Relaxed structures from a DFT study of gaseous GaMeCl; name: chloro(methyl)gallium

They can include metastable forms and fragments. An ion may have rearranged or come apart. Learned potentials proposed many of the starting structures.

The neutral form of GaMeCl (1 C, 1 Cl, 1 Ga and 3 H atoms, doublet), relaxed in ωB97X-D3(BJ):
6
pbc="F F F"
Ga -0.963 -1.007 0.148
C 0.084 0.69 0.2
H 0.247 1.008 -0.833
H -0.427 1.472 0.759
H 1.05 0.465 0.66
Cl 0.009 -2.627 -0.934

The cation of GaMeCl (1 C, 1 Cl, 1 Ga and 3 H atoms, charge +1, singlet), relaxed in ωB97X-D3(BJ):
6
pbc="F F F"
Ga -0.365 -0.991 -0.322
C 0.267 0.719 0.234
H 1.038 1.046 -0.466
H -0.576 1.414 0.228
H 0.678 0.625 1.24
Cl -1.042 -2.813 -0.914

The anion of GaMeCl (1 C, 1 Cl, 1 Ga and 3 H atoms, charge -1, singlet), relaxed in ωB97X-D3(BJ):
6
pbc="F F F"
Ga -1.208 -1.008 0.326
C 0.057 0.631 0.194
H 0.219 0.893 -0.86
H -0.341 1.509 0.72
H 1.037 0.378 0.62
Cl 0.235 -2.402 -1
